Relaxed structures from a DFT study of the etch step (*Si)GeH(OH)2 + HF(g) → *SiH + GeHF(OH)2(g) (HF breaking the last Ge-Si back bond) on Si(111), with one H on each top Si atom

They can include metastable forms and reference structures, such as a clean host or a free molecule. Learned potentials proposed many of the starting structures, and made any amorphous part.

A slab (1 F, 1 Ge, 21 H, 2 O and 54 Si atoms), relaxed in r2SCAN+rVV10 with the first 27 atoms held:
79
Lattice="11.531 0 0 -5.7655 9.9861 0 0 0 27.5" pbc="T T F"
H 1.922 1.11 6
H 5.765 1.11 6
H 9.609 1.11 6
H 0 4.438 6
H 3.844 4.438 6
H 7.687 4.438 6
H -1.922 7.767 6
H 1.922 7.767 6
H 5.766 7.767 6
Si 1.922 1.11 7.496
Si 5.765 1.11 7.496
Si 9.609 1.11 7.496
Si 0 4.438 7.496
Si 3.844 4.438 7.496
Si 7.687 4.438 7.496
Si -1.922 7.767 7.496
Si 1.922 7.767 7.496
Si 5.766 7.767 7.496
Si 0 0 8.28
Si 3.844 0 8.28
Si 7.687 0 8.28
Si -1.922 3.329 8.28
Si 1.922 3.329 8.28
Si 5.766 3.329 8.28
Si -3.844 6.657 8.28
Si 0 6.657 8.28
Si 3.844 6.657 8.28
Si 0.003 0.001 10.628
Si 7.686 0 10.628
Si -1.92 3.327 10.63
Si 1.921 3.33 10.632
Si 5.766 3.325 10.629
Si -3.841 6.657 10.626
Si 0.002 6.656 10.631
Si 3.84 6.655 10.631
Si -1.923 9.982 10.628
Si 0.002 2.217 11.421
Si 3.843 2.214 11.413
Si 7.689 2.218 11.417
Si -1.921 5.546 11.414
Si 1.92 5.547 11.433
Si 5.768 5.547 11.405
Si -3.844 8.873 11.416
Si -0.001 8.875 11.415
Si 3.846 8.877 11.407
Si 0.005 2.217 13.772
Si 3.842 2.206 13.763
Si 7.69 2.215 13.769
Si -1.916 5.548 13.764
Si 5.777 5.544 13.753
Si 1.913 5.552 13.794
Si -3.835 8.878 13.768
Si -0.004 8.875 13.764
Si 3.841 8.88 13.754
Si 1.921 1.105 14.546
Si 5.769 1.106 14.531
Si 9.614 1.107 14.531
Si -0.008 4.43 14.548
Si 3.853 4.434 14.503
Si 7.696 4.435 14.527
Si -1.919 7.762 14.537
Si 1.924 7.782 14.532
Si 5.764 7.766 14.508
H 1.926 1.089 16.038
H 5.766 1.102 16.025
H 9.611 1.095 16.025
H -0.049 4.427 16.038
H 7.688 4.444 16.022
H -1.917 7.762 16.03
H 1.934 7.834 16.022
H 5.753 7.757 16.011
Ge 3.896 4.331 16.89
H 4.217 6.685 17.107
O 2.469 3.529 17.548
H 5.103 3.658 17.544
H 1.733 4.156 17.619
O 3.735 6.007 17.594
F 1.234 6.084 17.816
H 2.188 6.216 17.787

A slab (1 F, 1 Ge, 21 H, 2 O and 54 Si atoms), relaxed in r2SCAN+rVV10 with the first 27 atoms held:
79
Lattice="11.531 0 0 -5.7655 9.9861 0 0 0 27.5" pbc="T T F"
H 1.922 1.11 6
H 5.765 1.11 6
H 9.609 1.11 6
H 0 4.438 6
H 3.844 4.438 6
H 7.687 4.438 6
H -1.922 7.767 6
H 1.922 7.767 6
H 5.766 7.767 6
Si 1.922 1.11 7.496
Si 5.765 1.11 7.496
Si 9.609 1.11 7.496
Si 0 4.438 7.496
Si 3.844 4.438 7.496
Si 7.687 4.438 7.496
Si -1.922 7.767 7.496
Si 1.922 7.767 7.496
Si 5.766 7.767 7.496
Si 0 0 8.28
Si 3.844 0 8.28
Si 7.687 0 8.28
Si -1.922 3.329 8.28
Si 1.922 3.329 8.28
Si 5.766 3.329 8.28
Si -3.844 6.657 8.28
Si 0 6.657 8.28
Si 3.844 6.657 8.28
Si 3.846 -0.001 10.63
Si 7.688 -0.001 10.629
Si -1.921 3.328 10.629
Si 1.921 3.33 10.633
Si 5.767 3.328 10.63
Si -3.841 6.66 10.626
Si 0 6.654 10.629
Si 3.839 6.656 10.631
Si -5.763 9.984 10.626
Si 0.001 2.215 11.413
Si 3.845 2.219 11.419
Si 7.689 2.218 11.418
Si -1.923 5.547 11.414
Si 1.918 5.547 11.432
Si 5.769 5.55 11.406
Si -3.841 8.877 11.416
Si 0.002 8.873 11.414
Si 3.846 8.876 11.411
Si -0.001 2.217 13.76
Si 3.841 2.211 13.775
Si 7.694 2.221 13.772
Si -1.923 5.546 13.763
Si 1.9 5.555 13.793
Si 5.778 5.556 13.753
Si -3.834 8.876 13.766
Si 0.001 8.861 13.764
Si 3.843 8.876 13.758
Si 1.915 1.106 14.537
Si 5.773 1.096 14.512
Si 9.615 1.104 14.529
Si -0.018 4.424 14.544
Si 3.848 4.447 14.497
Si 7.689 4.439 14.535
Si -1.919 7.76 14.539
Si 1.93 7.777 14.549
Si 5.768 7.774 14.523
H 1.919 1.102 16.032
H 5.779 1.059 16.012
H 9.618 1.101 16.024
H -0.075 4.39 16.029
H 7.681 4.447 16.029
H -1.919 7.762 16.032
H 1.946 7.806 16.039
H 5.768 7.771 16.018
Ge 3.965 4.508 16.877
H 5.161 2.523 17.09
O 2.317 4.029 17.493
O 5.075 3.332 17.606
H 1.362 5.288 17.642
H 4.323 5.822 17.57
F 0.861 6.105 17.665
H 2.404 3.554 18.328

A slab (1 F, 1 Ge, 21 H, 2 O and 54 Si atoms), relaxed in r2SCAN+rVV10 with the first 27 atoms held:
79
Lattice="11.531 0 0 -5.7655 9.9861 0 0 0 27.5" pbc="T T F"
H 1.922 1.11 6
H 5.765 1.11 6
H 9.609 1.11 6
H 0 4.438 6
H 3.844 4.438 6
H 7.687 4.438 6
H -1.922 7.767 6
H 1.922 7.767 6
H 5.766 7.767 6
Si 1.922 1.11 7.496
Si 5.765 1.11 7.496
Si 9.609 1.11 7.496
Si 0 4.438 7.496
Si 3.844 4.438 7.496
Si 7.687 4.438 7.496
Si -1.922 7.767 7.496
Si 1.922 7.767 7.496
Si 5.766 7.767 7.496
Si 0 0 8.28
Si 3.844 0 8.28
Si 7.687 0 8.28
Si -1.922 3.329 8.28
Si 1.922 3.329 8.28
Si 5.766 3.329 8.28
Si -3.844 6.657 8.28
Si 0 6.657 8.28
Si 3.844 6.657 8.28
Si 0 0 10.628
Si 7.688 0.003 10.63
Si -1.922 3.33 10.63
Si 1.919 3.332 10.631
Si 5.767 3.331 10.63
Si -3.842 6.656 10.631
Si -0.001 6.66 10.628
Si 3.844 6.659 10.633
Si -1.925 9.982 10.624
Si -0.001 2.22 11.414
Si 3.842 2.216 11.402
Si 7.688 2.22 11.422
Si -1.919 5.548 11.419
Si 5.767 5.548 11.424
Si 1.92 5.553 11.423
Si -3.845 8.875 11.417
Si 0 8.88 11.412
Si 3.846 8.88 11.415
Si -0.002 2.223 13.765
Si 3.841 2.204 13.751
Si 7.688 2.226 13.775
Si -1.917 5.55 13.77
Si 1.905 5.565 13.779
Si 5.782 5.555 13.783
Si -3.841 8.869 13.769
Si -0.001 8.88 13.76
Si 3.844 8.88 13.766
Si 1.916 1.104 14.524
Si 5.766 1.11 14.53
Si 9.61 1.111 14.532
Si -0.004 4.434 14.547
Si 3.839 4.434 14.476
Si 7.701 4.441 14.55
Si -1.915 7.768 14.538
Si 1.922 7.788 14.541
Si 5.763 7.775 14.542
H 1.924 1.107 16.02
H 5.751 1.105 16.026
H 9.608 1.113 16.028
H -0.004 4.423 16.04
H 7.722 4.447 16.041
H -1.914 7.771 16.032
H 1.913 7.833 16.028
H 5.769 7.783 16.037
Ge 3.786 4.294 16.845
H 2.78 3.346 17.516
O 5.406 3.95 17.507
O 3.432 5.959 17.483
H 1.875 6.207 17.745
F 0.926 6.255 17.839
H 5.384 3.253 18.169
H 3.998 6.157 18.238

A slab (1 F, 1 Ge, 21 H, 2 O and 54 Si atoms), relaxed in r2SCAN+rVV10 with the first 27 atoms held:
79
Lattice="11.531 0 0 -5.7655 9.9861 0 0 0 27.5" pbc="T T F"
H 1.922 1.11 6
H 5.765 1.11 6
H 9.609 1.11 6
H 0 4.438 6
H 3.844 4.438 6
H 7.687 4.438 6
H -1.922 7.767 6
H 1.922 7.767 6
H 5.766 7.767 6
Si 1.922 1.11 7.496
Si 5.765 1.11 7.496
Si 9.609 1.11 7.496
Si 0 4.438 7.496
Si 3.844 4.438 7.496
Si 7.687 4.438 7.496
Si -1.922 7.767 7.496
Si 1.922 7.767 7.496
Si 5.766 7.767 7.496
Si 0 0 8.28
Si 3.844 0 8.28
Si 7.687 0 8.28
Si -1.922 3.329 8.28
Si 1.922 3.329 8.28
Si 5.766 3.329 8.28
Si -3.844 6.657 8.28
Si 0 6.657 8.28
Si 3.844 6.657 8.28
Si 7.69 0.001 10.631
Si 1.924 3.329 10.63
Si 5.768 3.33 10.634
Si 9.607 3.33 10.629
Si -0.003 6.657 10.625
Si 3.846 6.657 10.632
Si 7.685 6.654 10.629
Si -1.919 9.984 10.626
Si 5.763 9.985 10.629
Si 0 2.22 11.408
Si 3.846 2.215 11.416
Si 7.689 2.219 11.424
Si -1.923 5.549 11.417
Si 5.767 5.548 11.43
Si 1.919 5.551 11.409
Si -3.842 8.876 11.406
Si 0.003 8.875 11.41
Si 3.845 8.875 11.424
Si -0.012 2.228 13.758
Si 3.859 2.216 13.771
Si 7.692 2.223 13.778
Si -1.93 5.548 13.768
Si 1.913 5.556 13.758
Si 5.771 5.551 13.788
Si -3.844 8.86 13.754
Si 0.006 8.874 13.756
Si 3.847 8.872 13.777
Si 1.916 1.103 14.477
Si 5.78 1.099 14.536
Si 9.613 1.105 14.534
Si -0.003 4.444 14.527
Si 3.832 4.442 14.509
Si -1.915 7.769 14.526
Si 1.922 7.769 14.541
Si 7.689 4.437 14.556
Si 5.769 7.771 14.551
H 1.854 1.099 15.988
H 5.79 1.065 16.027
H 9.641 1.109 16.028
H -0.001 4.438 16.022
H 7.707 4.443 16.048
H -1.922 7.78 16.021
H 1.902 7.766 16.033
H 5.807 7.802 16.04
Ge 3.795 4.398 16.887
H 3.022 0.986 17.05
O 4.063 6.092 17.365
O 5.193 3.516 17.544
H 2.521 3.843 17.553
F 3.656 1.001 17.739
H 4.93 2.621 17.794
H 4.31 6.159 18.293

A molecule (1 F, 1 Ge, 3 H and 2 O atoms), relaxed in r2SCAN+rVV10:
7
pbc="F F F"
Ge -0.43 -0.062 0.142
H -1.634 0.035 1.047
O 1.139 -0.125 0.929
H 1.474 -1.025 0.975
O -0.436 1.301 -0.949
H 0.413 1.416 -1.386
F -0.527 -1.539 -0.757
